Relaxed surfaces of CdCaO2 (R-3m)

Miller indices refer to the conventional cell with roughly a = 3.4 Å, c = 16.5 Å. A slab's termination, or an adsorbate's site, needn't be the most stable one. Unless it was free, the lattice is the bulk crystal's, which may come from another functional.

A (10-14) slab (7 Ca, 7 Cd and 14 O atoms), relaxed in r2SCAN:
28
Lattice="3.3818 0 0 0 6.6503 0 0 0 29.2586" pbc="T T F"
O 0 3.144 7.517
Ca 1.691 4.816 7.499
O 0 6.492 7.529
Cd 1.691 1.503 7.566
O 1.691 4.886 9.833
O 1.691 1.539 9.921
Cd 0 3.213 9.879
Ca 0 6.537 9.879
Ca 1.691 1.604 12.259
O 0 3.267 12.261
Cd 1.691 4.93 12.252
O 0 6.594 12.252
Cd 0 0 14.629
O 1.691 1.674 14.621
Ca 0 3.325 14.629
O 1.691 4.977 14.638
O 0 0.057 17.007
Cd 1.691 1.72 17.006
O 0 3.384 16.998
Ca 1.691 5.046 17
O 1.691 5.111 19.337
Ca 0 0.113 19.379
O 1.691 1.764 19.426
Cd 0 3.437 19.38
O 0 0.158 21.73
O 0 3.507 21.742
Cd 1.691 5.147 21.692
Ca 1.691 1.834 21.76
